Relaxed surfaces of Hf3Os2Hg2 (I4/mmm)

Miller indices refer to the conventional cell with roughly a = 3.2 Å, c = 25.3 Å. A slab's termination, or an adsorbate's site, needn't be the most stable one. Unless it was free, the lattice is the bulk crystal's, which may come from another functional.

A (001) slab (3 Hf, 2 Hg and 2 Os atoms), relaxed in r2SCAN:
7
Lattice="3.1879 0 0 0 3.1879 0 0 0 25.902" pbc="T T F"
Hg 0 0 7.598
Hf 1.594 1.594 9.652
Os 0 0 11.283
Hf 1.594 1.594 12.951
Os 0 0 14.619
Hf 1.594 1.594 16.25
Hg 0 0 18.304
